Relaxed surfaces of LuAsO4 (I41/amd)

Miller indices refer to the conventional cell with roughly a = 6.9 Å, c = 6.2 Å. A slab's termination, or an adsorbate's site, needn't be the most stable one. Unless it was free, the lattice is the bulk crystal's, which may come from another functional.

A (100) slab with H2O added as an adsorbate (6 As, 2 H, 6 Lu and 25 O atoms), relaxed in r2SCAN with the first 12 atoms held:
39
Lattice="6.234 0 0 0 6.9576 0 0 0 24.744" pbc="T T F"
O 2.701 1.74 6.383
O 3.524 5.22 6.383
O 5.051 0.492 7.543
As 3.886 1.74 7.548
O 5.05 2.99 7.543
O 1.175 3.969 7.541
As 2.34 5.22 7.547
O 1.174 6.469 7.542
Lu 0.849 1.741 7.716
Lu 5.376 5.219 7.716
O 2.866 1.74 8.933
O 3.359 5.22 8.932
O 0.35 1.744 9.853
O 5.876 5.214 9.858
O 4.365 0.461 11.109
Lu 2.369 1.739 11.119
As 5.458 1.739 11.111
O 4.366 3.019 11.123
O 1.852 3.94 11.136
As 0.753 5.219 11.133
Lu 3.854 5.22 11.125
O 1.853 6.497 11.126
O 0.337 1.731 12.381
O 5.87 5.228 12.395
O 2.854 1.722 13.316
O 3.381 5.233 13.325
Lu 0.818 1.741 14.504
O 1.169 3.952 14.602
Lu 5.372 5.209 14.584
O 5.024 0.489 14.749
As 3.857 1.735 14.706
O 5.017 2.985 14.712
As 2.304 5.215 14.653
O 1.162 6.477 14.662
O 2.666 1.738 15.871
O 3.412 5.206 15.891
O 5.785 5.203 16.911
H 4.878 5.368 17.212
H 0.138 5.835 17.336

A (100) slab with NH3 added as an adsorbate (6 As, 3 H, 6 Lu, 1 N and 24 O atoms), relaxed in r2SCAN with the first 12 atoms held:
40
Lattice="6.234 0 0 0 6.9576 0 0 0 24.744" pbc="T T F"
O 2.701 1.74 6.383
O 3.524 5.22 6.383
O 5.051 0.492 7.543
As 3.886 1.74 7.548
O 5.05 2.99 7.543
O 1.175 3.969 7.541
As 2.34 5.22 7.547
O 1.174 6.469 7.542
Lu 0.849 1.741 7.716
Lu 5.376 5.219 7.716
O 2.866 1.74 8.933
O 3.359 5.22 8.932
O 0.347 1.743 9.857
O 5.872 5.218 9.854
O 4.375 0.46 11.133
Lu 2.369 1.74 11.124
As 5.472 1.741 11.136
O 4.369 3.019 11.134
O 1.863 3.942 11.115
As 0.767 5.219 11.109
Lu 3.854 5.221 11.119
O 1.857 6.499 11.113
O 0.359 1.742 12.395
O 5.892 5.218 12.383
O 2.84 1.736 13.318
O 3.36 5.225 13.326
Lu 5.411 5.217 14.496
O 5.068 0.475 14.608
Lu 0.864 1.742 14.601
As 3.928 1.739 14.636
O 5.062 3.007 14.606
As 2.374 5.22 14.726
O 1.211 3.972 14.768
O 1.204 6.463 14.772
O 2.84 1.739 15.891
O 3.572 5.22 15.886
N 0.328 1.738 16.977
H 5.592 1.737 17.275
H 0.787 0.924 17.37
H 0.791 2.544 17.383

A (100) slab (6 As, 6 Lu and 24 O atoms), relaxed in r2SCAN with the first 12 atoms held:
36
Lattice="6.234 0 0 0 6.9576 0 0 0 24.744" pbc="T T F"
O 2.701 1.74 6.383
O 3.524 5.22 6.383
O 5.051 0.492 7.543
As 3.886 1.74 7.548
O 5.05 2.99 7.543
O 1.175 3.969 7.541
As 2.34 5.22 7.547
O 1.174 6.469 7.542
Lu 0.849 1.741 7.716
Lu 5.376 5.219 7.716
O 2.866 1.74 8.933
O 3.359 5.22 8.932
O 0.352 1.741 9.856
O 5.873 5.219 9.856
O 4.373 0.461 11.122
Lu 2.375 1.74 11.122
As 5.467 1.741 11.122
O 4.372 3.02 11.122
O 1.852 3.94 11.122
As 0.757 5.219 11.122
Lu 3.85 5.22 11.122
O 1.851 6.499 11.123
O 0.352 1.741 12.388
O 5.873 5.219 12.388
O 2.867 1.74 13.312
O 3.36 5.22 13.312
Lu 0.849 1.741 14.529
Lu 5.378 5.219 14.529
O 5.051 0.491 14.702
As 3.886 1.74 14.697
O 5.05 2.99 14.703
O 1.176 3.97 14.702
As 2.34 5.22 14.697
O 1.175 6.469 14.702
O 2.702 1.74 15.861
O 3.525 5.22 15.862
